Relaxed point defects in HoPt2Si2 (P4/nmm)

Each is one defect in a periodic cell, named by the atoms that it adds and removes. Nearby atoms may have rearranged, and its site needn't be the most stable one. Unless it was free, the lattice is the bulk crystal's, which may come from another functional.

One interstitial H atom (HHo4Pt8Si8), relaxed in r2SCAN with the lattice free:
21
Lattice="-4.1362 -4.1557 0.0002 -8.2724 0 0 20.6809 0.0006 -9.9276" pbc="T T T"
Pt 13.399 -1.041 -9.891
Pt 17.527 -1.041 -9.891
Si 15.463 -1.115 -8.586
Si 11.327 -0.963 -8.593
H 11.327 -3.184 -8.304
Ho 5.11 -3.12 -7.445
Ho 9.271 -3.12 -7.445
Pt 7.191 -1.067 -6.211
Pt 11.327 -1.022 -6.22
Si 3.055 -3.119 -5.006
Si 7.191 -3.125 -4.964
Si 5.121 -1.042 -4.975
Si 9.261 -1.042 -4.975
Pt -3.165 -3.12 -3.744
Pt 1.002 -3.12 -3.744
Ho -1.082 -1.069 -2.506
Ho 3.055 -1.018 -2.506
Si -7.262 -3.119 -1.381
Si -3.173 -3.119 -1.381
Pt -9.354 -3.111 -0.137
Pt -5.218 -3.119 -0.069
